Relaxed structures: Fd-3m Si(100) on C2221 BaNb2O6(021)

6 cells of Si(100) on 1 of BaNb2O6(021), with [01-1] along [100]; the film is strained by +3.9% and +0.9% in the plane and −2.0% along its normal. The learned potential PET-MAD placed the film on the substrate, for up to three pairs of terminations. DFT then relaxed up to 6 Å on each side of the interface, with the rest of the substrate held and the rest of the film rigid, and the same atoms of each slab alone.

The interface (Ba16H12Nb32O96Si102), relaxed in r2SCAN+rVV10:
258
Lattice="7.7481 0 0 -3.8741 11.9725 0 0 0 60.48" pbc="T T F"
O 5.537 0.828 7.701
O -2.101 6.919 7.913
O 2.097 7.098 8.008
Ba 3.909 8.933 8.144
Ba 3.977 2.82 8.644
O -3.701 11.83 8.89
Nb 6.024 0.117 9.248
O 1.816 10.146 9.304
O -1.725 10.056 9.443
O 3.718 0.358 9.514
Nb -1.945 6.274 9.554
Nb 1.875 6.394 9.625
O -0.006 6.034 9.651
Nb 1.922 0.054 9.829
O 5.492 4.417 9.915
O 2.305 4.535 10.018
O 3.922 6.634 9.976
O 1.598 1.937 10.125
O 6.097 1.84 10.201
O 3.921 9.239 10.875
O 1.68 7.598 11.122
O -1.617 7.484 11.158
Nb -1.954 9.358 11.23
Nb 1.857 9.671 11.243
O 3.867 2.821 11.475
Nb 6.012 3.237 11.493
Nb 2.042 3.261 11.511
O 2.165 11.517 11.467
O 0.015 3.798 11.555
O 0.011 9.773 11.643
O -2.111 11.516 11.592
Ba 3.848 6.767 12.67
O 5.56 4.559 13.03
Ba 3.932 0.357 13.133
O 1.715 2.061 13.053
O 6.068 2.053 13.061
O 2.195 4.577 13.069
Ba 0.003 6.324 13.129
O -2.389 9.375 13.115
O 2.424 9.407 13.122
Ba 0 0.072 13.637
O -0.004 8.934 14.514
O 3.878 2.875 14.637
Nb 2.086 3.34 14.64
Nb 5.936 3.406 14.615
O -0.008 3.86 14.644
O -2.19 7.15 14.65
O 2.186 7.163 14.624
Nb 1.788 9.159 14.921
Nb -2.062 9.168 14.992
O -1.646 11.094 15.229
O 1.646 11.099 15.232
O 3.882 9.411 15.376
O 1.457 1.831 15.713
O 6.247 1.831 15.713
O 0.008 6.224 16.05
O 2.228 4.54 16.196
O 5.52 4.535 16.193
Nb 1.812 6.466 16.434
Nb -2.085 6.476 16.505
Nb 2.085 0.322 16.786
Nb 5.936 0.256 16.811
O 3.879 0.787 16.788
O -1.688 8.472 16.802
O 1.685 8.485 16.776
O 3.866 11.775 16.782
O 3.87 6.7 16.912
Ba 0 3.59 17.789
O -1.457 6.254 18.343
O 1.501 6.254 18.343
Ba 3.874 9.266 18.31
O -1.685 10.987 18.264
O 1.688 10.97 18.288
O 1.688 1.537 18.397
O 6.064 1.52 18.421
Ba 3.874 3.241 18.375
Ba 0 8.918 18.896
O 3.87 5.807 19.773
Nb 5.96 0.213 19.899
Nb 2.062 0.279 19.874
O 3.866 0.733 19.903
O 1.685 4.023 19.909
O 6.06 4.036 19.883
O 3.878 11.72 19.897
Nb 5.663 6.032 20.181
Nb 1.812 6.041 20.251
O -2.228 7.973 20.492
O 2.228 7.968 20.489
O 0.008 6.284 20.635
O -1.502 10.677 20.972
O 1.457 10.677 20.972
O 3.882 3.097 21.309
O 1.646 1.408 21.453
O 6.102 1.413 21.456
Nb 5.686 3.339 21.693
Nb 1.788 3.349 21.764
O 5.558 5.358 22.035
O -0.008 8.648 22.041
Nb 2.085 9.168 22.045
O 3.878 9.633 22.048
O 2.186 5.345 22.061
Nb -1.812 9.101 22.07
O -0.004 3.573 22.171
Ba 3.874 0.463 23.048
Ba -0.01 6.151 23.541
O 2.194 7.862 23.534
Ba 0.027 0.087 23.604
O 2.43 3.161 23.589
O 5.371 3.173 23.607
O -2.194 7.867 23.573
O -1.673 10.393 23.648
O 1.692 10.403 23.622
Ba 3.874 5.775 24.114
O -0.035 2.836 25.019
O 0.013 8.563 25.11
Nb 2.023 9.149 25.121
O 2.101 0.974 25.175
O 5.637 0.953 25.171
Nb -1.752 9.124 25.175
O 3.856 9.558 25.166
Nb 1.772 2.913 25.434
Nb 5.704 2.976 25.52
O 1.683 4.973 25.756
O 6.056 4.954 25.802
O 3.886 3.249 25.865
O -2.345 7.713 26.461
O 2.306 7.723 26.459
O -1.671 10.469 26.519
O 1.613 10.475 26.46
O 0.014 0.043 26.969
Nb 5.891 0.306 27.013
Nb 2.063 0.363 27.158
O 6.021 2.263 27.319
O 1.718 2.361 27.254
Nb 2.004 6.03 27.316
O 3.856 5.742 27.404
Nb -1.787 6.106 27.357
O 3.878 0.572 27.492
O 0.009 6.454 27.478
Ba 3.894 9.423 28.048
Ba 3.827 3.041 28.631
O 1.793 4.791 28.837
O 5.9 4.79 28.829
O 2.111 11.59 28.955
Si 1.859 0.15 29.852
Si 1.926 7.65 30.137
Si -1.945 7.631 30.15
Si 1.854 5.284 30.429
Si 5.842 5.264 30.431
Si 5.823 0.165 30.45
Si 3.673 0.376 31.352
Si -0.007 8.24 31.398
Si 0.153 0.4 31.454
Si 3.864 8.23 31.451
Si -0.02 4.499 31.604
Si 3.848 4.544 31.567
Si 3.844 2.403 32.726
Si 0.008 10.297 32.69
Si 3.871 10.298 32.728
Si -0.002 2.408 32.781
Si -0.015 6.444 32.953
Si 3.86 6.435 32.971
Si 1.932 2.391 34.147
Si 5.788 2.378 34.125
Si -1.931 10.349 34.107
Si 1.931 10.351 34.114
Si -1.944 6.381 34.253
Si 1.917 6.383 34.253
Si 1.927 0.387 35.483
Si 5.801 0.387 35.483
Si 1.927 4.377 35.483
Si 5.801 4.377 35.483
Si -1.947 8.368 35.483
Si 1.927 8.368 35.483
Si -0.01 0.387 36.832
Si 3.864 0.387 36.832
Si -0.01 4.378 36.832
Si 3.864 4.378 36.832
Si -0.01 8.368 36.832
Si 3.864 8.368 36.832
Si -0.01 2.382 38.143
Si 3.864 2.382 38.143
Si -0.01 6.373 38.143
Si 3.864 6.373 38.143
Si -0.01 10.364 38.143
Si 3.864 10.364 38.143
Si 1.927 2.382 39.492
Si 5.801 2.382 39.492
Si -1.947 6.373 39.492
Si 1.927 6.373 39.492
Si -1.947 10.364 39.492
Si 1.927 10.364 39.492
Si 1.927 0.387 40.803
Si 5.801 0.387 40.803
Si 1.927 4.377 40.803
Si 5.801 4.377 40.803
Si -1.947 8.368 40.803
Si 1.927 8.368 40.803
Si -0.01 0.387 42.153
Si 3.864 0.387 42.153
Si -0.01 4.378 42.153
Si 3.864 4.378 42.153
Si -0.01 8.368 42.153
Si 3.864 8.368 42.153
Si -0.01 2.382 43.463
Si 3.864 2.382 43.463
Si -0.01 6.373 43.463
Si 3.864 6.373 43.463
Si -0.01 10.364 43.463
Si 3.864 10.364 43.463
Si 1.927 2.382 44.813
Si 5.801 2.382 44.813
Si -1.947 6.373 44.813
Si 1.927 6.373 44.813
Si -1.947 10.364 44.813
Si 1.927 10.364 44.813
Si 1.927 0.387 46.124
Si 5.801 0.387 46.124
Si 1.927 4.377 46.124
Si 5.801 4.377 46.124
Si -1.947 8.368 46.124
Si 1.927 8.368 46.124
Si -0.01 0.389 47.47
Si 3.864 0.389 47.47
Si -0.01 4.38 47.47
Si 3.864 4.38 47.47
Si -0.01 8.371 47.47
Si 3.864 8.371 47.47
Si 0.018 2.386 48.78
Si 3.892 2.386 48.78
Si 0.018 6.377 48.78
Si 3.892 6.377 48.78
Si 0.018 10.368 48.78
Si 3.892 10.368 48.78
Si 1.957 2.39 50.131
Si 5.831 2.39 50.131
Si -1.917 6.381 50.131
Si 1.957 6.381 50.131
Si -1.917 10.372 50.131
Si 1.957 10.372 50.131
Si 1.643 0.394 51.374
Si 5.517 0.394 51.374
Si 1.643 4.385 51.374
Si 5.517 4.385 51.374
Si -2.231 8.376 51.374
Si 1.643 8.376 51.374
H 0.172 0.397 51.588
H 4.047 0.397 51.588
H 0.172 4.387 51.588
H 4.046 4.387 51.588
H 0.172 8.378 51.588
H 4.046 8.378 51.588
H 2.2 0.392 52.75
H 6.075 0.392 52.75
H 2.2 4.383 52.75
H 6.075 4.383 52.75
H -1.674 8.374 52.75
H 2.2 8.374 52.75

The strained slab of Fd-3m Si(100) alone (H12Si102), relaxed in r2SCAN+rVV10:
114
Lattice="7.7481 0 0 -3.8741 11.9725 0 0 0 35.84" pbc="T T F"
Si 5.8 1.135 6.453
Si 1.925 5.13 6.457
Si -1.949 9.118 6.452
Si 5.799 3.384 7.02
Si 1.925 7.38 7.02
Si -1.949 11.368 7.022
Si -0.081 0.407 7.753
Si 3.934 0.406 7.755
Si 0.058 4.396 7.755
Si 3.794 4.396 7.753
Si -0.082 8.388 7.752
Si 3.934 8.388 7.755
Si 0.088 2.384 9.118
Si 3.766 2.383 9.118
Si -0.109 6.375 9.117
Si 3.962 6.375 9.117
Si 0.088 10.366 9.117
Si 3.766 10.365 9.117
Si 5.801 2.39 10.422
Si 1.927 6.381 10.421
Si -1.947 10.371 10.422
Si 1.927 2.397 10.565
Si -1.948 6.388 10.565
Si 1.926 10.379 10.565
Si 1.926 0.396 11.815
Si 5.801 0.396 11.815
Si 1.926 4.387 11.815
Si 5.801 4.387 11.815
Si -1.948 8.378 11.815
Si 1.927 8.378 11.815
Si -0.011 0.397 13.164
Si 3.863 0.397 13.164
Si -0.011 4.387 13.164
Si 3.863 4.387 13.164
Si -0.011 8.378 13.164
Si 3.863 8.378 13.164
Si -0.011 2.392 14.475
Si 3.864 2.392 14.475
Si -0.011 6.383 14.475
Si 3.863 6.383 14.475
Si -0.011 10.373 14.475
Si 3.863 10.373 14.475
Si 1.926 2.392 15.824
Si 5.8 2.392 15.824
Si -1.948 6.383 15.824
Si 1.926 6.383 15.824
Si -1.948 10.374 15.824
Si 1.926 10.374 15.824
Si 1.926 0.396 17.135
Si 5.801 0.396 17.135
Si 1.926 4.387 17.135
Si 5.801 4.387 17.135
Si -1.948 8.378 17.135
Si 1.927 8.378 17.135
Si -0.011 0.397 18.485
Si 3.863 0.397 18.485
Si -0.011 4.387 18.485
Si 3.863 4.387 18.485
Si -0.011 8.378 18.485
Si 3.863 8.378 18.485
Si -0.011 2.392 19.795
Si 3.864 2.392 19.795
Si -0.011 6.383 19.795
Si 3.863 6.383 19.795
Si -0.011 10.373 19.795
Si 3.863 10.373 19.795
Si 1.926 2.392 21.145
Si 5.8 2.392 21.145
Si -1.948 6.383 21.145
Si 1.926 6.383 21.145
Si -1.948 10.374 21.145
Si 1.926 10.374 21.145
Si 1.926 0.396 22.456
Si 5.801 0.396 22.456
Si 1.926 4.387 22.456
Si 5.801 4.387 22.456
Si -1.948 8.378 22.456
Si 1.927 8.378 22.456
Si -0.011 0.399 23.802
Si 3.863 0.399 23.802
Si -0.011 4.389 23.802
Si 3.863 4.389 23.802
Si -0.011 8.38 23.802
Si 3.863 8.38 23.802
Si 0.017 2.396 25.112
Si 3.891 2.396 25.112
Si 0.017 6.386 25.112
Si 3.891 6.386 25.112
Si 0.017 10.377 25.112
Si 3.891 10.377 25.112
Si 1.956 2.4 26.462
Si 5.831 2.4 26.462
Si -1.917 6.391 26.462
Si 1.956 6.391 26.462
Si -1.918 10.382 26.462
Si 1.956 10.382 26.462
Si 1.643 0.404 27.706
Si 5.517 0.404 27.706
Si 1.642 4.395 27.706
Si 5.516 4.395 27.706
Si -2.232 8.385 27.706
Si 1.642 8.385 27.706
H 0.172 0.406 27.92
H 4.046 0.406 27.92
H 0.172 4.397 27.92
H 4.046 4.397 27.92
H 0.172 8.388 27.92
H 4.046 8.388 27.92
H 2.2 0.402 29.082
H 6.074 0.402 29.082
H 2.2 4.393 29.082
H 6.074 4.393 29.082
H -1.674 8.383 29.082
H 2.2 8.383 29.082
